Relaxed structures: P-3c1 Mg4Ta2O9(0001) on Fm-3m MgS(100)

3 cells of Mg4Ta2O9(0001) on 5 of MgS(100), with [11-20] along [001]; the film is strained by +0.9% and −2.9% in the plane and +0.8% along its normal. The learned potential PET-MAD placed the film on the substrate, for up to three pairs of terminations. DFT then relaxed up to 6 Å on each side of the interface, with the rest of the substrate held and the rest of the film rigid, and the same atoms of each slab alone.

The interface (71 Mg, 81 O, 35 S and 18 Ta atoms), relaxed in r2SCAN+rVV10:
205
Lattice="3.6629 3.6629 0 -10.9889 7.3259 0 0 0 51.2" pbc="T T F"
S -1.833 1.828 6.737
S -5.496 5.491 6.737
S -1.833 5.491 6.737
S -9.159 9.153 6.737
S -5.496 9.153 6.737
Mg -3.666 3.662 6.92
Mg -0.003 3.662 6.92
Mg 3.66 3.662 6.92
Mg -7.329 7.325 6.92
Mg -3.666 7.325 6.92
Mg -1.832 1.83 9.348
Mg 1.831 1.831 9.348
Mg -5.495 5.494 9.348
Mg -1.832 5.494 9.348
Mg -5.495 9.156 9.348
S -3.664 3.66 9.428
S -0.001 3.66 9.428
S -7.327 7.323 9.428
S -3.664 7.323 9.428
S -7.327 10.986 9.428
Mg 0 0 11.992
S -1.831 1.831 11.992
S 1.831 1.832 11.992
Mg -3.663 3.663 11.992
Mg 0 3.663 11.992
S -5.494 5.494 11.992
S -1.832 5.494 11.992
Mg -7.326 7.326 11.992
Mg -3.663 7.326 11.992
S -5.494 9.157 11.992
S 0 0 14.582
Mg -1.831 1.831 14.582
Mg 1.831 1.831 14.582
S -3.663 3.663 14.582
S 0 3.663 14.582
Mg -5.494 5.494 14.582
Mg -1.832 5.494 14.582
S -7.326 7.326 14.582
S -3.663 7.326 14.582
Mg -5.494 9.157 14.582
Mg 0 0 17.172
S -1.831 1.831 17.172
S 1.831 1.832 17.172
Mg -3.663 3.663 17.172
Mg 0 3.663 17.172
S -5.494 5.494 17.172
S -1.832 5.494 17.172
Mg -7.326 7.326 17.172
Mg -3.663 7.326 17.172
S -5.494 9.157 17.172
S -3.711 3.605 19.705
Mg -1.879 5.416 19.739
S -3.656 7.313 19.745
S -10.93 7.357 19.745
Mg -5.432 9.188 19.75
Mg -1.842 1.79 19.802
Mg 1.872 1.895 19.82
S -0.036 3.646 19.815
Mg -5.53 5.527 19.81
S -7.293 7.39 19.821
Mg -3.784 3.469 22.125
Mg -10.837 7.456 22.207
Mg -3.68 7.344 22.274
S -1.891 1.748 22.39
S -5.454 5.429 22.363
S -2.025 5.417 22.416
S -5.349 9.281 22.375
S 1.924 1.957 22.457
Mg -0.252 3.665 22.675
Mg -7.081 7.505 22.714
Mg 1.791 3.458 24.615
Mg -8.268 5.841 24.741
O -0.106 3.759 24.77
Mg -3.061 4.888 24.785
O -7.019 7.328 24.799
O -3.95 7.798 25.227
O -2.78 3.06 25.35
O -0.711 1.045 25.408
O -4.829 5.24 25.416
O -6.291 10.043 25.368
O -1.726 6.03 25.459
O -9.031 9.146 25.544
Ta -1.087 2.736 26.067
Ta -7.353 8.698 26.13
Ta -2.312 7.644 26.168
Mg -10.159 7.902 26.733
Mg -0.259 5.633 26.763
Mg -5.085 6.716 26.762
O -2.179 1.653 27.64
O 0.303 2.34 27.61
O -1.422 4.149 27.58
O -6.384 5.381 27.625
O -8.294 7.654 27.616
O -5.813 8.366 27.57
O -4.541 3.598 27.695
O -3.355 6.542 27.667
O -7.61 10.177 27.69
Mg 1.693 3.514 28.487
Mg -3.126 4.742 28.506
Mg -8.069 5.914 28.518
Ta -1.094 2.662 29.121
Ta -7.204 8.79 29.138
Ta -2.299 7.559 29.159
O -0.826 1.001 29.978
O -2.713 3.195 29.967
O 0.201 3.809 29.961
O -4.683 5.03 29.961
O -2.047 5.885 29.978
O -6.931 7.106 29.978
O -3.934 8.078 29.967
O -8.818 9.299 29.967
O -5.904 9.914 29.961
Mg -0.291 5.53 30.938
Mg -5.175 6.751 30.938
Mg -10.059 7.972 30.938
Mg 1.74 3.475 31.374
Mg -3.144 4.696 31.374
Mg -8.027 5.917 31.374
O 0.498 2.147 32.341
O -4.385 3.369 32.341
O -1.391 4.339 32.336
O 1.248 5.194 32.349
O -6.275 5.56 32.336
O -3.636 6.415 32.349
O -8.52 7.636 32.349
O -5.606 8.252 32.341
O -7.495 10.444 32.336
Ta -1.124 2.667 33.169
Ta -2.345 7.551 33.169
Ta -7.229 8.772 33.169
Mg -0.271 5.503 33.825
Mg -5.155 6.723 33.825
Mg -10.039 7.944 33.825
O -0.746 1.238 34.676
O -2.539 3.024 34.673
O -0.06 3.708 34.673
O -4.944 4.929 34.673
O -1.967 6.122 34.676
O -6.851 7.343 34.676
O -3.76 7.908 34.673
O -8.644 9.129 34.673
O -6.165 9.813 34.673
Mg 1.732 3.501 35.523
Mg -3.152 4.722 35.523
Mg -8.036 5.943 35.523
Ta -1.104 2.648 36.179
Ta -2.325 7.532 36.179
Ta -7.209 8.753 36.179
O 0.574 2.389 37.009
O -4.31 3.61 37.009
O -1.63 4.265 37.009
O 1.413 5.029 36.998
O -6.514 5.486 37.009
O -3.471 6.25 36.998
O -8.355 7.471 36.998
O -5.531 8.494 37.009
O -7.735 10.37 37.009
Mg -0.303 5.516 37.975
Mg -5.187 6.737 37.975
Mg -10.071 7.958 37.975
Mg 1.753 3.483 38.409
Mg -3.131 4.704 38.409
Mg -8.015 5.925 38.409
O -0.581 1.073 39.374
O -2.787 2.951 39.378
O 0.036 3.972 39.388
O -4.848 5.193 39.388
O -1.802 5.957 39.374
O -6.686 7.178 39.374
O -4.008 7.835 39.378
O -8.892 9.056 39.378
O -6.069 10.077 39.388
Ta -1.107 2.689 40.216
Ta -2.328 7.573 40.216
Ta -7.212 8.794 40.216
Mg -0.275 5.496 40.833
Mg -5.159 6.717 40.833
Mg -10.043 7.938 40.833
O -2.157 1.611 41.717
O 0.34 2.299 41.715
O -4.544 3.52 41.715
O -1.472 4.113 41.706
O -6.356 5.334 41.706
O -3.378 6.495 41.717
O -8.261 7.716 41.717
O -5.765 8.404 41.715
O -7.577 10.218 41.706
Mg 1.732 3.494 42.675
Mg -3.152 4.715 42.675
Mg -8.036 5.936 42.675
Ta -1.085 2.664 43.2
Ta -2.306 7.548 43.2
Ta -7.19 8.769 43.2
O -2.67 3.197 44.043
O 0.178 3.768 44.043
O -4.706 4.989 44.043
O -3.891 8.081 44.043
O -8.775 9.302 44.043
O -5.927 9.872 44.043
O -0.815 1.026 44.067
O -2.036 5.91 44.067
O -6.92 7.131 44.067
Mg -0.249 5.531 44.48
Mg -5.133 6.752 44.48
Mg -10.017 7.973 44.48

The strained slab of P-3c1 Mg4Ta2O9(0001) alone (36 Mg, 81 O and 18 Ta atoms), relaxed in r2SCAN+rVV10:
135
Lattice="3.6629 3.6629 0 -10.9889 7.3259 0 0 0 33.6" pbc="T T F"
Mg 1.768 3.546 7.038
Mg -3.117 4.767 7.038
Mg -8.001 5.988 7.038
O -0.562 1.131 7.422
O -2.734 2.976 7.408
O 0 3.974 7.425
O -4.885 5.194 7.425
O -1.783 6.015 7.422
O -6.667 7.235 7.422
O -3.955 7.86 7.407
O -8.839 9.081 7.407
O -6.106 10.078 7.425
Ta -1.096 2.709 8.274
Ta -2.317 7.593 8.273
Ta -7.202 8.813 8.274
Mg -0.267 5.529 8.781
Mg -5.151 6.75 8.781
Mg -10.035 7.971 8.781
O -2.152 1.633 9.754
O 0.354 2.321 9.763
O -4.53 3.542 9.763
O -1.463 4.139 9.757
O -6.347 5.359 9.757
O -3.373 6.516 9.753
O -8.257 7.737 9.753
O -5.752 8.426 9.763
O -7.568 10.243 9.757
Mg 1.733 3.516 10.639
Mg -3.151 4.737 10.639
Mg -8.035 5.958 10.639
Ta -1.074 2.684 11.262
Ta -2.295 7.568 11.262
Ta -7.179 8.789 11.262
O -0.81 1.011 12.102
O -2.697 3.204 12.091
O 0.217 3.819 12.085
O -4.667 5.04 12.085
O -2.031 5.895 12.102
O -6.915 7.116 12.102
O -3.918 8.088 12.091
O -8.802 9.309 12.091
O -5.888 9.924 12.085
Mg -0.274 5.54 13.062
Mg -5.159 6.761 13.062
Mg -10.042 7.982 13.062
Mg 1.757 3.485 13.498
Mg -3.127 4.706 13.498
Mg -8.011 5.927 13.498
O 0.515 2.158 14.465
O -4.369 3.378 14.465
O -1.375 4.349 14.46
O 1.264 5.204 14.473
O -6.258 5.57 14.46
O -3.62 6.425 14.473
O -8.504 7.646 14.473
O -5.59 8.262 14.465
O -7.479 10.454 14.46
Ta -1.108 2.677 15.293
Ta -2.329 7.561 15.293
Ta -7.213 8.782 15.293
Mg -0.255 5.513 15.949
Mg -5.139 6.734 15.949
Mg -10.023 7.955 15.949
O -0.73 1.248 16.8
O -2.523 3.034 16.797
O -0.044 3.719 16.797
O -4.928 4.939 16.797
O -1.951 6.132 16.8
O -6.835 7.353 16.8
O -3.744 7.918 16.797
O -8.628 9.139 16.797
O -6.149 9.823 16.797
Mg 1.748 3.511 17.647
Mg -3.136 4.732 17.647
Mg -8.02 5.953 17.647
Ta -1.088 2.658 18.303
Ta -2.309 7.542 18.303
Ta -7.193 8.763 18.303
O 0.59 2.399 19.133
O -4.294 3.62 19.133
O -1.614 4.275 19.133
O 1.429 5.039 19.122
O -6.498 5.496 19.133
O -3.455 6.26 19.122
O -8.339 7.481 19.122
O -5.515 8.504 19.133
O -7.719 10.38 19.133
Mg -0.287 5.526 20.099
Mg -5.171 6.747 20.099
Mg -10.055 7.968 20.099
Mg 1.769 3.493 20.533
Mg -3.115 4.714 20.533
Mg -7.999 5.935 20.533
O -0.565 1.083 21.497
O -2.771 2.961 21.502
O 0.052 3.982 21.512
O -4.831 5.203 21.512
O -1.786 5.967 21.497
O -6.67 7.188 21.497
O -3.992 7.845 21.502
O -8.876 9.066 21.502
O -6.053 10.087 21.512
Ta -1.091 2.699 22.34
Ta -2.312 7.583 22.34
Ta -7.196 8.804 22.34
Mg -0.259 5.506 22.957
Mg -5.143 6.727 22.957
Mg -10.027 7.948 22.957
O -2.14 1.621 23.84
O 0.356 2.309 23.839
O -4.528 3.53 23.839
O -1.456 4.123 23.829
O -6.34 5.344 23.829
O -3.361 6.505 23.84
O -8.245 7.726 23.84
O -5.749 8.414 23.839
O -7.561 10.228 23.829
Mg 1.748 3.504 24.799
Mg -3.136 4.725 24.799
Mg -8.02 5.946 24.799
Ta -1.069 2.674 25.325
Ta -2.29 7.558 25.325
Ta -7.174 8.779 25.325
O -0.799 1.036 26.191
O -2.654 3.207 26.167
O 0.194 3.777 26.167
O -4.69 4.998 26.167
O -2.02 5.92 26.191
O -6.904 7.141 26.191
O -3.875 8.091 26.167
O -8.759 9.312 26.167
O -5.911 9.882 26.167
Mg -0.233 5.541 26.604
Mg -5.117 6.762 26.604
Mg -10.001 7.983 26.604
